Relaxed surfaces of Sr2RhCu (R3m)

Miller indices refer to the conventional cell with roughly a = 4.3 Å, c = 23.3 Å. A slab's termination, or an adsorbate's site, needn't be the most stable one. Unless it was free, the lattice is the bulk crystal's, which may come from another functional.

A (0001) slab (1 Cu, 1 Rh and 2 Sr atoms), relaxed in RPBE:
4
Lattice="4.2424 0 0 -2.1212 3.674 0 0 0 19.4505" pbc="T T F"
Sr 0 0 7.727
Rh 2.121 1.225 9.724
Cu 0 2.449 9.726
Sr 0 0 11.722

A (0001) slab with CO added as an adsorbate (1 C, 3 Cu, 1 O, 3 Rh and 6 Sr atoms), relaxed in RPBE with the first 9 atoms held:
14
Lattice="0 7.348 0 -6.3635 3.674 0 0 0 19.4505" pbc="T T F"
Sr 0 0 6.477
Sr -2.121 3.674 6.477
Sr -4.242 7.348 6.477
Rh -2.121 1.225 8.474
Cu -4.242 2.449 8.476
Cu 0 2.449 8.476
Rh -4.242 4.899 8.474
Rh 0 4.899 8.474
Cu -2.121 6.123 8.476
C -2.015 1.163 10.415
Sr -6.132 3.54 10.569
Sr -2.124 3.899 10.555
Sr -4.439 7.237 10.555
O -2.77 1.599 11.361

A (0001) slab with CO added as an adsorbate (1 C, 3 Cu, 1 O, 3 Rh and 6 Sr atoms), relaxed in RPBE with the first 9 atoms held:
14
Lattice="0 7.348 0 -6.3635 3.674 0 0 0 19.4505" pbc="T T F"
Sr 0 0 6.477
Sr -2.121 3.674 6.477
Sr -4.242 7.348 6.477
Rh -2.121 1.225 8.474
Cu -4.242 2.449 8.476
Cu 0 2.449 8.476
Rh -4.242 4.899 8.474
Rh 0 4.899 8.474
Cu -2.121 6.123 8.476
Sr -2.073 3.702 10.525
Sr -4.266 7.343 10.524
Sr -0.016 7.33 10.523
C -0.151 4.811 11.988
O -5.51 9.065 12.378

A (0001) slab with CO added as an adsorbate (1 C, 3 Cu, 1 O, 3 Rh and 6 Sr atoms), relaxed in RPBE with the first 9 atoms held:
14
Lattice="0 7.348 0 -6.3635 3.674 0 0 0 19.4505" pbc="T T F"
Sr 0 0 6.477
Sr -2.121 3.674 6.477
Sr -4.242 7.348 6.477
Rh -2.121 1.225 8.474
Cu -4.242 2.449 8.476
Cu 0 2.449 8.476
Rh -4.242 4.899 8.474
Rh 0 4.899 8.474
Cu -2.121 6.123 8.476
Sr 0 0.057 10.498
Sr -2.07 3.644 10.499
Sr -4.292 7.319 10.498
C -0.013 2.447 12.57
O -0.007 2.45 13.744

A (0001) slab (2 Cu, 2 Rh and 4 Sr atoms), relaxed in RPBE with the first 2 atoms held:
8
Lattice="4.2424 0 0 -2.1212 3.674 0 0 0 27.2946" pbc="T T F"
Sr 0 0 11.751
Sr 0 2.449 15.544
Sr 0 0 7.684
Rh 2.121 1.225 9.662
Cu 0 2.449 9.684
Rh 0 0 17.626
Cu 2.121 1.225 17.614
Sr 0 2.449 19.608

A (0001) slab (2 Cu, 2 Rh and 4 Sr atoms), relaxed in RPBE with the first 4 atoms held:
8
Lattice="4.2424 0 0 -2.1212 3.674 0 0 0 27.2946" pbc="T T F"
Sr 0 0 6.434
Rh 2.121 1.225 8.412
Cu 0 2.449 8.434
Sr 0 0 10.501
Sr 0 2.449 14.553
Rh 0 0 16.629
Cu 2.121 1.225 16.612
Sr 0 2.449 18.609

A (0001) slab with N added as an adsorbate (6 Cu, 1 N, 6 Rh and 12 Sr atoms), relaxed in RPBE with the first 12 atoms held:
25
Lattice="0 7.348 0 -6.3635 3.674 0 0 0 27.2946" pbc="T T F"
Sr -4.242 2.449 6.436
Sr 0 2.449 6.436
Sr -2.121 6.123 6.436
Rh 0 0 8.419
Cu -2.121 1.225 8.431
Rh -2.121 3.674 8.419
Cu -4.242 4.899 8.431
Cu 0 4.899 8.431
Rh -4.242 7.348 8.419
Sr -4.242 2.449 10.501
Sr 0 2.449 10.501
Sr -2.121 6.123 10.501
Sr -6.324 3.651 14.51
Sr -2.121 3.72 14.51
Sr -4.282 7.325 14.51
Rh -2.121 1.225 16.517
Cu -4.258 2.458 16.499
Cu -6.348 6.132 16.499
Cu -2.121 6.106 16.499
Rh -4.242 4.899 16.603
Rh 0 4.899 16.603
N -2.121 1.225 18.573
Sr -0.047 0.027 18.681
Sr -2.121 3.62 18.681
Sr -4.196 7.375 18.681

A (0001) slab with N added as an adsorbate (6 Cu, 1 N, 6 Rh and 12 Sr atoms), relaxed in RPBE with the first 12 atoms held:
25
Lattice="0 7.348 0 -6.3635 3.674 0 0 0 27.2946" pbc="T T F"
Sr 0 0 6.434
Sr -2.121 3.674 6.434
Sr -4.242 7.348 6.434
Rh -2.121 1.225 8.412
Cu -4.242 2.449 8.434
Cu 0 2.449 8.434
Rh -4.242 4.899 8.412
Rh 0 4.899 8.412
Cu -2.121 6.123 8.434
Sr 0 0 10.501
Sr -2.121 3.674 10.501
Sr -4.242 7.348 10.501
Sr -4.22 2.437 14.539
Sr 0 2.475 14.539
Sr -2.143 6.11 14.539
Cu -2.137 1.234 16.532
Cu -4.226 4.908 16.532
Cu 0 4.88 16.532
Rh 0 0 16.556
Rh -2.121 3.674 16.6
Rh -4.242 7.348 16.6
N 0 0 18.619
Sr 0 2.398 18.705
Sr -4.287 2.475 18.705
Sr -2.077 6.149 18.705

A (0001) slab with O added as an adsorbate (6 Cu, 1 O, 6 Rh and 12 Sr atoms), relaxed in RPBE with the first 12 atoms held:
25
Lattice="0 7.348 0 -6.3635 3.674 0 0 0 27.2946" pbc="T T F"
Sr 0 0 6.434
Sr -2.121 3.674 6.434
Sr -4.242 7.348 6.434
Rh -2.121 1.225 8.412
Cu -4.242 2.449 8.434
Cu 0 2.449 8.434
Rh -4.242 4.899 8.412
Rh 0 4.899 8.412
Cu -2.121 6.123 8.434
Sr 0 0 10.501
Sr -2.121 3.674 10.501
Sr -4.242 7.348 10.501
Sr -4.286 2.474 14.511
Sr -6.32 6.148 14.511
Sr -2.121 6.073 14.511
Cu -2.121 1.225 16.345
Rh -6.346 3.664 16.524
Rh -2.121 3.694 16.524
Rh -4.26 7.338 16.524
Cu -4.242 4.899 16.69
Cu 0 4.899 16.69
Sr -3.974 2.294 18.704
Sr -0.269 2.294 18.704
Sr -2.121 6.434 18.704
O -2.121 1.225 19.624

A (0001) slab with O added as an adsorbate (6 Cu, 1 O, 6 Rh and 12 Sr atoms), relaxed in RPBE with the first 12 atoms held:
25
Lattice="0 7.348 0 -6.3635 3.674 0 0 0 27.2946" pbc="T T F"
Sr 0 0 6.434
Sr -2.121 3.674 6.434
Sr -4.242 7.348 6.434
Rh -2.121 1.225 8.412
Cu -4.242 2.449 8.434
Cu 0 2.449 8.434
Rh -4.242 4.899 8.412
Rh 0 4.899 8.412
Cu -2.121 6.123 8.434
Sr 0 0 10.501
Sr -2.121 3.674 10.501
Sr -4.242 7.348 10.501
Sr -6.351 6.116 14.531
Sr -2.121 6.138 14.531
Sr -4.255 9.79 14.531
Rh -2.121 3.674 16.329
Cu -4.263 4.911 16.579
Cu -2.121 8.549 16.579
Cu -6.343 8.585 16.579
Rh 0 0 16.7
Rh -4.242 7.348 16.7
Sr -4.001 2.588 18.743
Sr -0.241 2.588 18.743
Sr -2.121 5.845 18.743
O -2.121 3.674 19.606

A (0001) slab with H added as an adsorbate (6 Cu, 1 H, 6 Rh and 12 Sr atoms), relaxed in RPBE with the first 12 atoms held:
25
Lattice="0 7.348 0 -6.3635 3.674 0 0 0 27.2946" pbc="T T F"
Sr 0 0 6.434
Sr -2.121 3.674 6.434
Sr -4.242 7.348 6.434
Rh -2.121 1.225 8.412
Cu -4.242 2.449 8.434
Cu 0 2.449 8.434
Rh -4.242 4.899 8.412
Rh 0 4.899 8.412
Cu -2.121 6.123 8.434
Sr 0 0 10.501
Sr -2.121 3.674 10.501
Sr -4.242 7.348 10.501
Sr -4.274 2.468 14.531
Sr -6.332 6.142 14.531
Sr -2.121 6.087 14.531
Cu -2.121 1.225 16.431
Rh -6.357 3.67 16.587
Rh -2.121 3.682 16.587
Rh -4.249 7.344 16.587
Cu -4.242 4.899 16.68
Cu 0 4.899 16.68
Sr -4.086 2.359 18.633
Sr -0.157 2.359 18.633
Sr -2.121 6.304 18.633
H -2.121 1.225 19.819

A (0001) slab with H added as an adsorbate (6 Cu, 1 H, 6 Rh and 12 Sr atoms), relaxed in RPBE with the first 12 atoms held:
25
Lattice="0 7.348 0 -6.3635 3.674 0 0 0 27.2946" pbc="T T F"
Sr 0 0 6.434
Sr -2.121 3.674 6.434
Sr -4.242 7.348 6.434
Rh -2.121 1.225 8.412
Cu -4.242 2.449 8.434
Cu 0 2.449 8.434
Rh -4.242 4.899 8.412
Rh 0 4.899 8.412
Cu -2.121 6.123 8.434
Sr 0 0 10.501
Sr -2.121 3.674 10.501
Sr -4.242 7.348 10.501
Sr -4.226 2.488 14.533
Sr 0 2.517 14.533
Sr -2.138 6.162 14.533
Rh 0 0.05 16.431
Cu -2.134 1.282 16.599
Cu 0 4.933 16.6
Cu -4.229 4.956 16.599
Rh -2.121 3.724 16.685
Rh -4.242 7.398 16.685
Sr 0 2.329 18.643
Sr -4.39 2.585 18.643
Sr -1.973 6.259 18.643
H 0 0.051 19.885

A (0001) slab with CH3 added as an adsorbate (1 C, 6 Cu, 3 H, 6 Rh and 12 Sr atoms), relaxed in RPBE with the first 12 atoms held:
28
Lattice="0 7.348 0 -6.3635 3.674 0 0 0 27.2946" pbc="T T F"
Sr 0 0 6.434
Sr -2.121 3.674 6.434
Sr -4.242 7.348 6.434
Rh -2.121 1.225 8.412
Cu -4.242 2.449 8.434
Cu 0 2.449 8.434
Rh -4.242 4.899 8.412
Rh 0 4.899 8.412
Cu -2.121 6.123 8.434
Sr 0 0 10.501
Sr -2.121 3.674 10.501
Sr -4.242 7.348 10.501
Sr -4.278 2.47 14.527
Sr -6.328 6.144 14.527
Sr -2.121 6.082 14.527
Cu -2.121 1.225 16.416
Rh -6.357 3.67 16.581
Rh -2.121 3.682 16.581
Rh -4.249 7.344 16.581
Cu -4.242 4.899 16.685
Cu 0 4.899 16.684
Sr -4.072 2.351 18.617
Sr -0.171 2.351 18.617
Sr -2.121 6.32 18.617
C -2.121 1.225 20.471
H -2.086 2.233 20.947
H -1.266 8.038 20.947
H -3.012 8.099 20.947

A (0001) slab with CH3 added as an adsorbate (1 C, 6 Cu, 3 H, 6 Rh and 12 Sr atoms), relaxed in RPBE with the first 12 atoms held:
28
Lattice="0 7.348 0 -6.3635 3.674 0 0 0 27.2946" pbc="T T F"
Sr 0 0 6.434
Sr -2.121 3.674 6.434
Sr -4.242 7.348 6.434
Rh -2.121 1.225 8.412
Cu -4.242 2.449 8.434
Cu 0 2.449 8.434
Rh -4.242 4.899 8.412
Rh 0 4.899 8.412
Cu -2.121 6.123 8.434
Sr 0 0 10.501
Sr -2.121 3.674 10.501
Sr -4.242 7.348 10.501
Sr -4.219 2.498 14.53
Sr -6.352 6.192 14.53
Sr -2.121 6.171 14.531
Rh -6.351 3.73 16.424
Cu -2.125 1.289 16.596
Cu -4.214 4.963 16.596
Cu -6.351 8.611 16.596
Rh -2.108 3.73 16.692
Rh -4.23 7.403 16.695
Sr -4.391 2.598 18.631
Sr -6.35 5.989 18.633
Sr -1.944 6.272 18.632
C -6.338 3.72 20.516
H -0.835 0.541 21.022
H -5.455 4.214 20.988
H -6.329 10.052 20.978

A (0001) slab with CO added as an adsorbate (1 C, 6 Cu, 1 O, 6 Rh and 12 Sr atoms), relaxed in RPBE with the first 12 atoms held:
26
Lattice="0 7.348 0 -6.3635 3.674 0 0 0 27.2946" pbc="T T F"
Sr 0 0 6.434
Sr -2.121 3.674 6.434
Sr -4.242 7.348 6.434
Rh -2.121 1.225 8.412
Cu -4.242 2.449 8.434
Cu 0 2.449 8.434
Rh -4.242 4.899 8.412
Rh 0 4.899 8.412
Cu -2.121 6.123 8.434
Sr 0 0 10.501
Sr -2.121 3.674 10.501
Sr -4.242 7.348 10.501
Sr -4.233 2.485 14.525
Sr 0 2.502 14.525
Sr -2.102 6.176 14.524
Cu -4.233 4.947 16.521
Cu -2.111 1.272 16.618
Rh -6.355 3.722 16.606
Rh -2.109 3.72 16.601
Rh -4.234 7.4 16.601
Cu -6.354 8.622 16.617
Sr -4.229 2.562 18.6
Sr -6.296 6.143 18.6
Sr -2.173 6.137 18.598
C -4.189 4.978 20.686
O -4.224 4.955 21.858

A (0001) slab with H added as an adsorbate (3 Cu, 1 H, 3 Rh and 6 Sr atoms), relaxed in RPBE with the first 9 atoms held:
13
Lattice="0 7.348 0 -6.3635 3.674 0 0 0 19.4505" pbc="T T F"
Sr 0 0 6.477
Sr -2.121 3.674 6.477
Sr -4.242 7.348 6.477
Rh -2.121 1.225 8.474
Cu -4.242 2.449 8.476
Cu 0 2.449 8.476
Rh -4.242 4.899 8.474
Rh 0 4.899 8.474
Cu -2.121 6.123 8.476
Sr -2.121 3.831 10.538
Sr -4.107 7.27 10.538
Sr -0.136 7.27 10.538
H -2.121 6.123 11.719

A (0001) slab with H added as an adsorbate (3 Cu, 1 H, 3 Rh and 6 Sr atoms), relaxed in RPBE with the first 9 atoms held:
13
Lattice="0 7.348 0 -6.3635 3.674 0 0 0 19.4505" pbc="T T F"
Sr 0 0 6.477
Sr -2.121 3.674 6.477
Sr -4.242 7.348 6.477
Rh -2.121 1.225 8.474
Cu -4.242 2.449 8.476
Cu 0 2.449 8.476
Rh -4.242 4.899 8.474
Rh 0 4.899 8.474
Cu -2.121 6.123 8.476
Sr -0.128 0.074 10.54
Sr -2.121 3.526 10.54
Sr -4.114 7.422 10.54
H -2.121 1.225 11.782

A (0001) slab with H added as an adsorbate (3 Cu, 1 H, 3 Rh and 6 Sr atoms), relaxed in RPBE with the first 9 atoms held:
13
Lattice="0 7.348 0 -6.3635 3.674 0 0 0 19.4505" pbc="T T F"
Sr 0 0 6.477
Sr -2.121 3.674 6.477
Sr -4.242 7.348 6.477
Rh -2.121 1.225 8.474
Cu -4.242 2.449 8.476
Cu 0 2.449 8.476
Rh -4.242 4.899 8.474
Rh 0 4.899 8.474
Cu -2.121 6.123 8.476
H -2.121 1.225 10.228
Sr -6.326 3.652 10.505
Sr -2.121 3.717 10.505
Sr -4.28 7.326 10.505

A (0001) slab (2 Cu, 2 Rh and 4 Sr atoms), relaxed in r2SCAN+rVV10 with the first 2 atoms held:
8
Lattice="4.2424 0 0 -2.1212 3.674 0 0 0 27.1867" pbc="T T F"
Sr 0 0 11.643
Sr 0 2.449 15.544
Sr 0 0 7.738
Rh 2.121 1.225 9.638
Cu 0 2.449 9.658
Rh 0 0 17.543
Cu 2.121 1.225 17.532
Sr 0 2.449 19.447
